Relaxed point defects in PbGeLi2S4 (I-42m)

Each is one defect in a periodic cell, named by the atoms that it adds and removes. Nearby atoms may have rearranged, and its site needn't be the most stable one. Unless it was free, the lattice is the bulk crystal's, which may come from another functional.

One interstitial Ge atom (Ge7Li12Pb6S24, charge +3, atomic moments summing to 0.7 μB), relaxed in r2SCAN:
49
Lattice="-6.5233 0 7.8711 -6.5233 0 -7.8711 -3.2616 -9.7849 -3.9356" pbc="T T T"
S -8.579 -8.539 -9.273
Pb -6.53 -6.426 -7.785
S -8.478 -4.512 -6.623
S -10.972 -8.526 -6.536
Li -9.743 -6.478 -5.989
Li -6.522 -3.219 -5.872
S -7.829 -7.824 -5.258
S -11.819 -5.371 -5.316
S -5.239 -5.269 -5.344
S -8.085 -1.242 -4.854
Pb -9.977 -3.649 -4.115
Ge -13.042 -6.676 -3.98
Ge -6.515 -6.524 -4.029
Ge -6.445 -0.002 -3.95
Pb -9.592 -9.709 -3.802
Ge -9.485 -0.341 -2.896
S -5.238 -7.81 -2.757
S -5.11 -1.292 -2.782
S -11.792 -7.964 -2.672
S -7.803 -5.252 -2.723
Li -6.513 -3.192 -2.114
Li -9.814 -6.597 -1.96
Li -3.298 -6.546 -2.015
Li -13.124 -3.421 -2.043
Li -3.222 -0.001 -1.924
S -4.554 -4.559 -1.357
S -1.97 -2.05 -1.397
S -8.457 -8.574 -1.348
S -11.143 -4.597 -1.35
S -8.579 -1.825 -1.28
Pb -6.586 -6.354 -0.261
Ge -9.925 -3.268 -0.079
Ge -3.255 -3.288 -0.083
Li -9.761 -0.03 0.098
S -8.478 -4.511 1.058
S -11.04 -8.544 1.196
S -4.499 -2.044 1.247
S -11.094 -1.879 1.185
Li -3.25 -0.008 1.755
Li -9.716 -6.547 1.856
Li -6.524 -3.298 1.874
S -7.676 -8.09 2.585
S -7.795 -1.374 2.639
Li -9.82 -0.057 2.741
Pb -9.858 -9.663 3.818
Ge -6.521 -0.047 3.849
Pb -9.725 -3.355 4.003
S -7.841 -5.381 5.087
S -5.228 -1.389 5.116

One interstitial Ge atom (Ge7Li12Pb6S24, charge +1, atomic moments summing to 0.6 μB), relaxed in r2SCAN:
49
Lattice="-6.5233 0 7.8711 -6.5233 0 -7.8711 -3.2616 -9.7849 -3.9356" pbc="T T T"
Pb -9.749 -9.774 -11.685
S -8.413 -8.467 -9.136
Ge -9.698 -9.774 -7.891
Pb -6.565 -6.545 -7.848
S -10.988 -8.47 -6.654
S -8.493 -4.535 -6.629
Li -9.787 -6.53 -6.017
Li -6.463 -3.293 -5.955
Li -6.471 -9.75 -5.922
S -11.915 -5.288 -5.374
S -7.61 -1.3 -5.283
S -7.797 -7.782 -5.178
S -5.237 -5.227 -5.172
Li -12.528 -9.297 -4.924
Ge -13.142 -6.524 -3.992
Pb -9.816 -3.988 -3.998
Pb -9.474 -9.759 -3.92
Ge -6.482 -6.527 -3.896
Pb -3.252 -3.248 -3.785
Ge -9.868 -1.176 -3.357
S -11.786 -7.87 -2.847
S -5.245 -7.826 -2.607
S -5.197 -1.26 -2.615
S -7.764 -5.319 -2.545
Li -6.539 -3.24 -1.998
Li -9.82 -6.653 -1.887
Li -3.281 -6.531 -1.945
Li -13.134 -3.366 -1.909
S -8.61 -1.874 -1.375
S -8.503 -8.625 -1.267
S -11.104 -4.599 -1.342
S -4.589 -4.566 -1.253
S -2.006 -2 -1.286
Ge -9.843 -3.272 -0.079
Pb -6.551 -6.629 -0.016
Ge -3.302 -3.264 -0.02
S -8.488 -4.508 1.134
S -11.132 -8.396 1.192
S -11.077 -1.967 1.189
S -4.531 -1.966 1.279
Li -9.797 -6.46 1.926
Li -6.563 -3.213 1.9
Li -3.154 -0.068 1.956
Li -9.767 -0.031 2.052
S -7.879 -7.824 2.613
S -7.875 -1.345 2.716
Ge -6.642 0 3.946
S -7.85 -5.256 5.189
S -5.544 -1.286 5.433

S in place of one Li atom (Ge6Li11Pb6S25, charge +1), relaxed in r2SCAN:
48
Lattice="-6.5233 0 7.8711 -6.5233 0 -7.8711 -3.2616 -9.7849 -3.9356" pbc="T T T"
S -8.396 -8.65 -9.244
S -11.064 -8.521 -6.651
S -8.506 -4.633 -6.66
Li -6.556 -3.306 -5.961
Li -13.004 -9.777 -5.851
Li -6.457 -9.761 -5.914
Li -9.757 -6.605 -5.934
S -11.696 -5.267 -5.218
S -5.261 -5.177 -5.151
S -7.786 -1.315 -5.223
S -7.773 -7.869 -5.118
Ge -6.635 -6.389 -3.969
Ge -6.49 -0.005 -3.982
Ge -13.001 -6.469 -3.887
Pb -9.927 -3.406 -3.814
S -7.946 -5.168 -2.693
S -11.763 -7.809 -2.631
S -14.168 -5.076 -2.646
S -5.237 -1.225 -2.61
S -5.404 -7.518 -2.352
Li -6.668 -3.17 -2.263
S -3.787 -6.264 -2.065
Li -9.778 -6.582 -1.928
Li -12.947 -3.176 -1.898
S -4.623 -4.452 -1.407
S -11.027 -4.546 -1.292
S -1.929 -1.977 -1.264
S -8.424 -8.518 -1.216
S -8.484 -1.969 -1.247
Pb -13.152 -6.634 -0.197
Pb -6.512 -0.083 -0.074
Ge -9.764 -3.276 -0.001
Ge -3.177 -3.276 -0.002
Ge -9.784 -9.75 0.053
Pb -12.934 -0.125 0.128
Pb -6.747 -6.669 0.31
S -4.635 -2.053 1.107
S -11.094 -8.424 1.224
S -11.081 -1.997 1.245
S -8.566 -4.526 1.385
Li -9.686 -0.096 1.937
Li -6.518 -3.316 1.978
Li -9.864 -6.523 2.132
Li -3.362 -0.255 2.145
S -7.787 -7.771 2.725
S -7.731 -1.316 2.705
Pb -9.684 -3.221 3.937
S -5.224 -1.189 5.311

S in place of one Li atom (Ge6Li11Pb6S25, charge +3), loosely relaxed in r2SCAN:
48
Lattice="-6.5233 0 7.8711 -6.5233 0 -7.8711 -3.2616 -9.7849 -3.9356" pbc="T T T"
S -8.391 -8.572 -9.24
Ge -9.783 -9.719 -7.929
Pb -6.454 -6.756 -7.669
S -11.022 -8.43 -6.624
S -8.585 -4.673 -6.603
Li -6.661 -3.249 -6.02
Li -9.798 -6.563 -5.674
S -5.25 -5.098 -5.265
S -7.834 -1.222 -5.242
S -7.585 -7.846 -4.959
S -11.946 -5.191 -4.97
Ge -13.099 -6.72 -3.885
Ge -6.478 -6.272 -3.911
Pb -9.951 -3.334 -3.76
S -5.236 -1.185 -2.673
S -11.77 -7.832 -2.574
S -4.794 -7.411 -2.608
S -7.779 -5.187 -2.551
Li -6.688 -3.081 -2.291
Li -9.729 -0.029 -2.111
Li -9.75 -6.561 -1.971
Li -13.037 -3.269 -1.964
Li -3.178 -0.052 -1.913
S -3.365 -6.229 -1.633
S -4.505 -4.478 -1.398
S -11.085 -4.585 -1.326
S -8.526 -1.965 -1.276
S -8.412 -8.483 -1.229
S -1.882 -2.007 -1.236
Pb -6.606 -0.116 -0.07
Ge -9.748 -9.768 0.009
Ge -9.809 -3.302 -0.049
Ge -3.154 -3.24 0.041
Pb -12.995 -0.162 0.022
Pb -6.788 -6.608 0.258
S -4.663 -2.095 1.14
S -11.093 -1.996 1.22
S -11.038 -8.516 1.304
S -8.58 -4.542 1.315
Li -9.711 -0.067 1.847
Li -6.607 -3.29 1.932
Li -9.823 -6.527 2.135
Li -3.418 -0.234 2.054
S -7.795 -7.908 2.609
S -7.729 -1.253 2.614
Pb -9.901 -2.992 3.704
S -8.222 -5.406 5.09
S -5.234 -1.296 5.222

S in place of one Li atom (Ge6Li11Pb6S25, charge -1), loosely relaxed in r2SCAN:
48
Lattice="-6.5233 0 7.8711 -6.5233 0 -7.8711 -3.2616 -9.7849 -3.9356" pbc="T T T"
S -8.474 -8.663 -9.189
Pb -6.848 -6.641 -8.001
S -11.118 -8.639 -6.561
S -8.477 -4.462 -6.627
Li -9.991 -6.413 -6.405
Li -6.439 -3.299 -5.951
Li -6.413 -9.53 -5.415
S -8.022 -7.602 -5.413
S -11.746 -5.225 -5.196
S -5.219 -5.243 -5.122
S -7.743 -1.432 -5.09
Pb -9.778 -9.733 -4.086
Ge -6.578 -6.602 -4.043
Ge -13.028 -6.495 -3.905
Ge -6.486 -0.071 -3.893
Pb -9.82 -3.389 -3.787
S -5.56 -8.348 -3.16
S -11.776 -7.827 -2.652
S -7.725 -5.356 -2.596
S -14.268 -5.187 -2.641
S -5.147 -1.218 -2.546
Li -6.588 -3.213 -2.231
Li -9.781 -6.585 -1.976
Li -12.956 -3.256 -1.915
Li -9.808 -0.056 -1.87
S -4.482 -4.222 -1.382
S -8.486 -8.529 -1.29
S -11.001 -4.587 -1.271
S -8.465 -2.027 -1.275
S -1.848 -1.874 -1.309
S -4.15 -6.173 -0.952
Ge -9.75 -3.295 0.016
Ge -3.115 -3.059 0.031
Pb -6.67 -6.64 0.082
S -11.051 -8.465 1.203
S -11.039 -1.996 1.229
S -8.477 -4.526 1.346
S -4.526 -1.909 1.259
Li -6.458 -3.253 1.911
Li -9.818 -6.512 1.992
Li -9.734 -0.088 2.006
Li -3.27 -0.135 2.234
S -7.799 -7.788 2.697
S -7.747 -1.324 2.667
Pb -9.74 -9.647 3.932
Ge -6.506 0 3.933
Pb -9.651 -3.272 3.999
S -5.179 -1.295 5.171

S in place of one Li atom (Ge6Li11Pb6S25, charge +2, atomic moments summing to 0.7 μB), loosely relaxed in r2SCAN:
48
Lattice="-6.5233 0 7.8711 -6.5233 0 -7.8711 -3.2616 -9.7849 -3.9356" pbc="T T T"
S -8.483 -8.593 -9.251
S -8.482 -4.638 -6.657
S -11.059 -8.507 -6.636
Li -13.015 -9.775 -5.859
Li -6.48 -9.764 -5.896
Li -9.75 -6.59 -5.892
Li -6.549 -3.299 -5.938
S -7.819 -1.306 -5.266
S -11.703 -5.268 -5.197
S -7.758 -7.847 -5.08
S -5.237 -5.178 -5.146
Ge -6.637 -6.344 -3.961
Ge -6.542 -0.017 -3.988
Ge -13 -6.512 -3.898
Pb -9.919 -3.391 -3.773
S -5.213 -1.244 -2.699
S -11.741 -7.821 -2.627
S -7.91 -5.152 -2.644
S -14.192 -5.138 -2.643
S -5.322 -7.553 -2.434
Li -6.652 -3.15 -2.221
S -3.745 -6.286 -2.006
Li -9.771 -6.565 -1.923
Li -12.965 -3.191 -1.944
S -4.635 -4.56 -1.279
S -11.036 -4.525 -1.27
S -8.493 -1.959 -1.252
S -1.918 -1.979 -1.306
S -8.432 -8.517 -1.227
Pb -13.104 -6.58 -0.163
Pb -6.561 -0.04 -0.068
Ge -9.755 -3.259 0.013
Ge -3.118 -3.26 -0.007
Ge -9.774 -9.751 0.061
Pb -12.981 -0.153 0.063
Pb -6.765 -6.68 0.327
S -4.64 -2.103 1.072
S -11.1 -8.451 1.24
S -11.062 -1.977 1.277
S -8.55 -4.535 1.369
Li -6.516 -3.327 1.987
Li -9.687 -0.048 1.953
Li -9.857 -6.536 2.083
Li -3.429 -0.31 2.168
S -7.791 -7.78 2.704
S -7.712 -1.295 2.676
Pb -9.722 -3.129 3.828
S -5.21 -1.216 5.289

S in place of one Li atom (Ge6Li11Pb6S25, charge -2, atomic moments summing to 0.5 μB), loosely relaxed in r2SCAN:
48
Lattice="-6.5233 0 7.8711 -6.5233 0 -7.8711 -3.2616 -9.7849 -3.9356" pbc="T T T"
Pb -9.727 -9.675 -11.709
S -8.479 -8.692 -9.168
Pb -6.863 -6.69 -7.983
S -11.162 -8.649 -6.584
S -8.473 -4.469 -6.607
Li -9.995 -6.432 -6.401
Li -6.41 -3.314 -5.953
Li -6.386 -9.525 -5.393
S -8.075 -7.648 -5.437
S -11.738 -5.218 -5.205
S -5.153 -5.173 -5.066
S -7.731 -1.485 -5.04
Pb -9.735 -9.692 -4.069
Ge -6.593 -6.581 -4.031
Ge -13.043 -6.479 -3.925
Pb -9.752 -3.409 -3.785
Ge -6.487 -0.094 -3.849
S -5.533 -8.387 -3.186
S -11.796 -7.814 -2.66
S -7.776 -5.313 -2.52
S -5.137 -1.243 -2.523
Li -6.587 -3.22 -2.164
Li -12.976 -3.247 -1.964
Li -9.816 -6.558 -1.937
Li -9.849 -0.048 -1.876
S -4.436 -4.22 -1.397
S -8.49 -8.519 -1.326
S -8.495 -2.011 -1.283
S -1.795 -1.851 -1.255
S -11.062 -4.578 -1.245
S -4.122 -6.173 -0.952
Ge -9.778 -9.778 -0.044
Pb -6.657 -6.611 0.043
Ge -9.764 -3.298 0
Ge -3.083 -3.053 0.036
S -11.079 -8.446 1.14
S -11.024 -1.983 1.236
S -8.479 -4.529 1.322
S -4.513 -1.909 1.252
Li -6.443 -3.256 1.892
Li -9.84 -6.512 1.993
Li -9.72 -0.083 1.996
Li -3.241 -0.135 2.246
S -7.742 -1.322 2.62
S -7.825 -7.786 2.694
Pb -9.675 -3.311 3.894
S -5.187 -1.29 5.119
S -7.768 -5.178 5.206

S in place of one Pb atom (Ge6Li12Pb5S25, charge +2), loosely relaxed in r2SCAN:
48
Lattice="-6.5233 0 7.8711 -6.5233 0 -7.8711 -3.2616 -9.7849 -3.9356" pbc="T T T"
S -8.405 -8.362 -9.186
Ge -9.569 -9.606 -7.851
S -11.101 -8.584 -6.679
S -8.399 -4.538 -6.519
Li -6.594 -9.728 -5.983
Li -9.779 -6.533 -6.012
Li -6.367 -3.424 -5.923
S -7.682 -1.174 -5.42
S -7.817 -7.797 -5.285
S -5.11 -5.358 -5.223
S -11.684 -5.188 -5.249
Ge -6.493 -6.596 -4.013
Ge -13.027 -6.432 -3.982
Pb -10.036 -3.327 -3.859
S -5.178 -1.36 -2.849
S -5.247 -7.985 -2.679
S -11.771 -7.745 -2.693
S -7.627 -5.315 -2.65
Li -13.117 -9.763 -2.127
Li -9.723 -6.505 -2.11
Li -3.211 -6.459 -2.089
Li -12.95 -3.25 -1.89
Li -6.45 -3.271 -1.946
Li -9.902 -0.075 -1.89
Li -6.715 -9.724 -1.763
S -10.971 -4.549 -1.38
S -4.333 -4.343 -1.297
S -8.431 -1.961 -1.303
S -8.545 -8.39 -1.194
S -1.76 -1.601 -0.724
Ge -9.737 -3.25 -0.066
Pb -12.963 -6.666 -0.023
Pb -6.713 -0.001 0.043
Pb -6.691 -6.589 0.192
Ge -3.271 -3.284 0.265
S -0.783 -0.373 0.593
S -11.152 -8.543 1.211
S -8.514 -4.564 1.247
S -11.076 -2.021 1.19
S -4.563 -1.917 1.368
Li -9.766 -6.68 1.916
Li -6.556 -3.249 1.959
S -7.824 -1.223 2.527
S -7.729 -7.751 2.601
Pb -9.807 -3.347 3.636
Ge -6.568 -0.006 3.896
S -7.798 -5.107 5.104
S -5.268 -1.333 5.095

S in place of one Pb atom (Ge6Li12Pb5S25, charge +1, atomic moments summing to 0.7 μB), loosely relaxed in r2SCAN:
48
Lattice="-6.5233 0 7.8711 -6.5233 0 -7.8711 -3.2616 -9.7849 -3.9356" pbc="T T T"
S -8.392 -8.359 -9.188
Ge -9.595 -9.635 -7.921
S -11.104 -8.597 -6.723
S -8.453 -4.574 -6.509
Li -9.761 -6.596 -5.975
Li -6.415 -3.401 -5.977
Li -6.551 -9.777 -5.911
S -7.704 -1.218 -5.459
S -7.766 -7.809 -5.197
S -5.165 -5.32 -5.223
S -11.656 -5.213 -5.243
Ge -13.017 -6.45 -3.987
Pb -9.953 -9.78 -3.851
Ge -6.521 -6.503 -3.907
Pb -9.978 -3.37 -3.873
S -5.184 -1.347 -2.871
S -11.754 -7.746 -2.685
S -7.778 -5.169 -2.694
S -5.264 -7.698 -2.516
Li -13.102 -9.756 -2.126
Li -3.188 -6.428 -2.074
Li -9.742 -6.492 -2.048
Li -6.621 -9.669 -1.908
Li -12.948 -3.258 -1.932
Li -6.47 -3.241 -1.948
Li -9.89 -0.074 -1.92
S -10.99 -4.529 -1.339
S -4.389 -4.39 -1.293
S -8.433 -1.934 -1.258
S -8.523 -8.419 -1.231
S -1.753 -1.832 -0.848
Pb -12.983 -6.672 0.045
Ge -9.721 -3.256 -0.03
Pb -6.642 -6.596 0.101
Ge -3.292 -3.303 0.225
S -0.896 -0.479 0.479
S -11.133 -8.55 1.232
S -8.492 -4.582 1.263
S -11.033 -2.041 1.256
S -4.547 -1.906 1.341
Li -9.77 -6.674 1.994
Li -6.526 -3.253 1.975
S -7.805 -1.216 2.541
S -7.701 -7.76 2.58
Pb -9.853 -3.312 3.595
Ge -6.542 0 3.909
S -7.779 -5.117 5.09
S -5.254 -1.333 5.096

S in place of one Ge atom (Ge5Li12Pb6S25, charge +2), loosely relaxed in r2SCAN:
48
Lattice="-6.5233 0 7.8711 -6.5233 0 -7.8711 -3.2616 -9.7849 -3.9356" pbc="T T T"
S -8.572 -8.58 -8.992
S -9.788 -9.757 -7.871
Pb -6.491 -6.391 -7.617
S -10.971 -8.552 -6.759
S -8.455 -4.406 -6.597
Li -9.703 -6.451 -5.95
Li -6.536 -9.701 -5.935
Li -6.446 -3.208 -5.863
S -7.827 -7.786 -5.238
S -11.695 -5.296 -5.154
S -5.223 -5.24 -5.23
S -7.714 -1.181 -5.041
Ge -6.51 -6.557 -3.965
Ge -13.044 -6.585 -3.939
Pb -9.963 -3.43 -3.841
S -5.325 -1.171 -2.822
S -5.193 -7.819 -2.728
S -7.797 -5.283 -2.664
S -11.864 -7.86 -2.569
Li -6.491 -9.71 -1.988
Li -9.853 -6.566 -2.013
Li -6.574 -3.256 -2.047
Li -9.744 -0.085 -2.032
Li -3.347 -6.501 -1.918
Li -13.099 -3.318 -1.935
S -2.043 -1.945 -1.396
S -8.502 -8.502 -1.305
S -11.04 -4.545 -1.287
S -4.569 -4.451 -1.292
S -8.443 -1.968 -1.252
Pb -6.73 -6.407 -0.117
Ge -9.778 -3.224 -0.007
Ge -3.261 -3.189 -0.024
Pb -6.65 -0.071 0.274
S -11.1 -1.951 1.206
S -11.025 -8.501 1.271
S -8.489 -4.538 1.262
S -4.476 -1.928 1.321
Li -6.442 -3.304 1.918
Li -9.724 -6.541 1.989
Li -9.812 -0.095 2.016
S -7.704 -7.859 2.562
S -7.753 -1.307 2.632
Pb -9.776 -9.778 3.663
Ge -6.504 -0.005 3.922
Pb -9.669 -3.432 3.961
S -7.867 -5.322 5.168
S -5.253 -1.307 5.216

S in place of one Ge atom (Ge5Li12Pb6S25, charge +1, atomic moments summing to 0.7 μB), loosely relaxed in r2SCAN:
48
Lattice="-6.5233 0 7.8711 -6.5233 0 -7.8711 -3.2616 -9.7849 -3.9356" pbc="T T T"
S -8.307 -8.3 -9.206
Pb -6.623 -6.58 -7.775
S -11.033 -8.618 -6.698
S -8.464 -4.49 -6.622
Li -6.544 -9.747 -5.983
Li -9.713 -6.529 -5.988
Li -6.483 -3.263 -5.869
S -11.703 -5.296 -5.278
S -7.766 -7.784 -5.245
S -5.167 -5.219 -5.157
S -7.844 -1.335 -4.927
Ge -13.022 -6.538 -3.992
Ge -6.471 -6.541 -3.941
Pb -3.264 -3.416 -3.899
S -6.627 -0.098 -3.897
Pb -9.987 -3.42 -3.813
S -11.749 -7.801 -2.691
S -5.187 -7.823 -2.663
S -7.795 -5.291 -2.655
S -5.382 -1.239 -2.748
Li -13.052 -9.777 -1.978
Li -6.493 -9.768 -1.956
Li -9.811 -6.544 -1.977
Li -3.24 -6.48 -1.962
Li -6.593 -3.278 -2
Li -9.786 -0.073 -1.998
Li -13.095 -3.258 -1.88
S -8.475 -8.491 -1.278
S -11.05 -4.527 -1.298
S -4.533 -4.456 -1.324
S -2.017 -1.905 -1.306
S -8.466 -1.95 -1.212
Pb -6.69 -6.452 -0.106
Ge -9.805 -3.229 0.004
Ge -3.248 -3.21 -0.006
Pb -6.642 -0.084 0.211
S -11.112 -1.942 1.235
S -11.028 -8.51 1.269
S -8.501 -4.535 1.261
S -4.503 -1.966 1.326
Li -9.76 -6.526 1.946
Li -6.493 -3.287 1.964
S -7.741 -7.829 2.569
S -7.772 -1.259 2.624
Pb -9.731 -9.682 3.789
Ge -6.492 -0.004 3.927
S -7.794 -5.2 5.093
S -5.253 -1.306 5.229

Li in place of one S atom (Ge6Li13Pb6S23, charge +1), relaxed in r2SCAN:
48
Lattice="-6.5233 0 7.8711 -6.5233 0 -7.8711 -3.2616 -9.7849 -3.9356" pbc="T T T"
Ge -9.614 -9.52 -8.185
Pb -6.409 -6.285 -7.697
S -11.026 -8.453 -6.692
S -8.512 -4.544 -6.518
Li -6.55 -9.764 -5.956
Li -13.019 -9.721 -5.991
Li -9.81 -6.537 -5.846
Li -6.547 -3.249 -5.754
S -7.814 -7.829 -5.121
S -11.8 -5.262 -5.07
S -5.185 -5.31 -5.086
S -7.822 -1.303 -5.118
Pb -3.431 -2.873 -3.988
Pb -9.636 -3.125 -3.859
Pb -9.492 -9.716 -3.837
Ge -13.024 -6.574 -3.81
Ge -6.566 -6.526 -3.829
Li -3.709 -5.941 -2.791
S -5.255 -1.148 -2.74
S -5.234 -7.8 -2.572
S -7.843 -5.188 -2.626
S -11.881 -7.927 -2.455
S -14.402 -5.518 -2.401
Li -14.571 -8.125 -2.184
Li -13.103 -3.359 -2.124
Li -9.8 -6.534 -1.888
Li -6.56 -3.125 -1.933
S -2.027 -2.077 -1.33
S -8.504 -8.538 -1.248
S -11.151 -4.575 -1.187
S -4.678 -4.488 -1.158
S -8.58 -1.932 -1.122
Pb -0.292 -0.226 -0.155
Pb -6.287 -6.531 0.096
Ge -9.821 -3.329 0.099
Ge -3.279 -3.29 0.057
Li -9.22 -0.467 1.028
S -11.039 -8.55 1.345
S -8.519 -4.59 1.337
S -11.104 -1.966 1.342
S -4.516 -1.957 1.317
Li -6.516 -3.307 1.938
Li -9.683 -6.615 1.985
Li -3.213 -0.013 2.11
S -7.774 -1.397 2.752
S -7.85 -7.962 2.985
Ge -6.519 -0.038 3.967
S -5.259 -1.284 5.3

Li in place of one S atom (Ge6Li13Pb6S23, charge +3), relaxed in r2SCAN:
48
Lattice="-6.5233 0 7.8711 -6.5233 0 -7.8711 -3.2616 -9.7849 -3.9356" pbc="T T T"
Pb -6.418 -6.25 -7.706
S -11.089 -8.391 -6.601
S -8.453 -4.492 -6.545
Li -6.536 -9.701 -5.97
Li -13.137 -9.702 -5.938
Li -9.702 -6.479 -5.854
Li -6.473 -3.299 -5.716
S -7.805 -7.835 -5.125
S -11.736 -5.268 -5.114
S -5.157 -5.327 -5.099
S -7.873 -1.379 -5.101
Pb -9.89 -3.31 -3.857
Ge -6.516 -6.574 -3.843
Ge -12.99 -6.528 -3.83
Pb -9.458 -9.702 -3.665
Ge -6.953 -0.357 -3.484
Li -3.718 -5.934 -2.814
S -5.201 -1.254 -2.656
S -5.179 -7.848 -2.59
S -7.803 -5.269 -2.589
S -14.4 -5.46 -2.454
Li -14.557 -8.036 -2.41
S -11.923 -7.908 -2.44
Li -13.153 -3.338 -2.026
Li -9.843 -6.563 -1.903
Li -6.578 -3.218 -1.862
Li -6.478 -9.765 -1.834
S -2.089 -2.026 -1.381
S -8.492 -8.523 -1.238
S -11.123 -4.548 -1.222
S -4.655 -4.49 -1.162
S -8.554 -1.868 -1.132
Pb -0.292 -0.172 -0.309
Pb -6.509 -6.373 -0.101
Ge -3.263 -3.275 0.038
Ge -9.82 -3.272 0.05
Li -9.219 -0.441 0.987
S -11.024 -8.55 1.311
S -8.505 -4.555 1.295
S -11.089 -1.963 1.353
S -4.464 -1.97 1.363
Li -9.683 -6.593 1.945
Li -6.457 -3.308 1.89
S -7.718 -1.378 2.663
S -7.856 -7.887 2.957
Pb -9.755 -3.03 3.727
Ge -6.511 -0.054 3.949
S -5.269 -1.317 5.277

Li in place of one S atom (Ge6Li13Pb6S23, charge -1), relaxed in r2SCAN:
48
Lattice="-6.5233 0 7.8711 -6.5233 0 -7.8711 -3.2616 -9.7849 -3.9356" pbc="T T T"
Ge -9.464 -9.407 -8.138
Pb -6.74 -6.745 -7.601
Pb -6.542 -0.056 -7.37
S -10.989 -8.442 -6.676
S -8.527 -4.522 -6.526
Li -12.999 -9.76 -6.072
Li -9.835 -6.471 -5.932
Li -6.41 -9.76 -5.819
Li -6.525 -3.304 -5.762
S -7.747 -7.735 -5.158
S -11.767 -5.181 -5.059
S -7.709 -1.247 -5.03
S -5.101 -5.228 -4.867
Pb -9.576 -9.772 -4.186
Ge -13.096 -6.584 -3.968
Pb -9.897 -3.253 -3.887
Ge -6.538 -6.481 -3.764
Pb -3.275 -2.987 -3.705
Li -3.76 -6.008 -2.72
S -5.174 -1.117 -2.674
S -11.976 -7.975 -2.637
S -14.457 -5.528 -2.559
S -7.902 -5.213 -2.594
S -5.31 -7.799 -2.456
Li -13.067 -3.332 -1.962
Li -6.569 -3.149 -2.026
Li -14.475 -8.04 -1.859
Li -9.899 -6.616 -1.92
S -11.056 -4.527 -1.371
S -8.497 -8.518 -1.258
S -1.952 -2.053 -1.289
S -4.679 -4.455 -1.162
S -8.516 -1.866 -1.115
Ge -9.813 -3.33 -0.001
Ge -3.264 -3.26 0.026
Pb -6.574 -6.609 0.079
Li -9.235 -0.546 1.093
S -11.081 -8.494 1.229
S -4.532 -1.909 1.25
S -8.513 -4.591 1.257
S -11.072 -2.061 1.344
Li -9.826 -6.548 1.929
Li -6.515 -3.27 1.868
Li -3.215 -0.065 2.109
S -7.798 -7.816 2.534
S -7.781 -1.413 2.77
Ge -6.52 -0.029 3.958
S -5.203 -1.314 5.192

Li in place of one S atom (Ge6Li13Pb6S23, charge +2, atomic moments summing to 0.5 μB), loosely relaxed in r2SCAN:
48
Lattice="-6.5233 0 7.8711 -6.5233 0 -7.8711 -3.2616 -9.7849 -3.9356" pbc="T T T"
Ge -9.843 -9.744 -7.922
Pb -6.416 -6.272 -7.694
S -11.056 -8.4 -6.661
S -8.495 -4.524 -6.53
Li -13.054 -9.73 -6.017
Li -6.53 -9.732 -5.946
Li -9.767 -6.509 -5.842
Li -6.522 -3.268 -5.753
S -7.816 -7.836 -5.101
S -11.773 -5.263 -5.055
S -5.179 -5.317 -5.094
S -7.87 -1.361 -5.102
Ge -13.004 -6.57 -3.804
Ge -6.541 -6.551 -3.833
Pb -9.756 -3.232 -3.839
Pb -9.475 -9.7 -3.743
Li -3.714 -5.917 -2.788
S -5.206 -1.176 -2.726
S -5.196 -7.81 -2.571
S -7.814 -5.23 -2.597
S -11.881 -7.926 -2.439
S -14.4 -5.516 -2.409
Li -14.557 -8.099 -2.259
Li -13.13 -3.362 -2.077
Li -9.812 -6.544 -1.87
Li -6.581 -3.137 -1.944
Li -6.465 -9.784 -1.848
S -2.039 -2.049 -1.352
S -8.5 -8.548 -1.254
S -11.133 -4.556 -1.177
S -4.677 -4.448 -1.154
S -8.575 -1.908 -1.145
Pb -0.278 -0.197 -0.271
Pb -6.39 -6.434 -0.003
Ge -9.805 -3.288 0.087
Ge -3.261 -3.255 0.055
Li -9.219 -0.448 0.973
S -11.018 -8.543 1.341
S -8.507 -4.571 1.322
S -4.497 -1.953 1.346
S -11.102 -1.951 1.351
Li -6.485 -3.304 1.925
Li -9.661 -6.604 1.986
S -7.747 -1.377 2.706
S -7.833 -7.956 2.982
Pb -9.861 -2.928 3.812
Ge -6.516 -0.044 3.963
S -5.269 -1.302 5.297

Li in place of one Pb atom (Ge6Li13Pb5S24, charge -1), loosely relaxed in r2SCAN:
48
Lattice="-6.5233 0 7.8711 -6.5233 0 -7.8711 -3.2616 -9.7849 -3.9356" pbc="T T T"
S -8.457 -8.457 -9.069
Ge -9.738 -9.766 -7.825
Pb -6.571 -6.627 -7.794
Li -7.017 -0.386 -7.448
S -11.06 -8.522 -6.555
S -8.471 -4.541 -6.598
Li -6.444 -9.775 -5.869
Li -9.756 -6.526 -5.923
Li -6.505 -3.264 -5.913
S -11.722 -5.212 -5.254
S -7.743 -7.775 -5.237
S -5.181 -5.221 -5.165
S -7.76 -1.268 -5.168
Ge -13.052 -6.503 -4.023
Pb -3.345 -3.298 -3.987
Pb -9.89 -3.222 -4.024
Ge -6.463 -6.54 -3.905
S -5.179 -7.863 -2.687
S -11.775 -7.775 -2.72
S -7.765 -5.246 -2.668
S -5.191 -1.283 -2.63
Li -3.235 -6.547 -2.051
Li -13.095 -9.759 -2.033
Li -6.503 -9.777 -1.963
Li -9.784 -6.48 -1.996
Li -6.507 -3.265 -1.971
Li -13.027 -3.226 -1.963
Li -9.837 -0.03 -1.95
S -8.466 -8.454 -1.329
S -11.059 -4.516 -1.287
S -4.47 -4.509 -1.308
S -8.474 -1.953 -1.237
S -1.844 -1.883 -1.159
Ge -9.768 -9.754 -0.076
Ge -9.801 -3.239 0.005
Ge -3.185 -3.234 -0.029
Pb -6.654 -0.013 0.03
Pb -6.593 -6.592 0.07
S -11.079 -8.478 1.153
S -8.52 -4.55 1.266
S -11.101 -1.957 1.257
S -4.506 -1.988 1.26
Li -6.532 -3.253 1.927
Li -9.797 -6.573 1.981
S -7.791 -1.23 2.55
S -7.784 -7.787 2.567
S -7.799 -5.214 5.125
S -5.216 -1.306 5.063
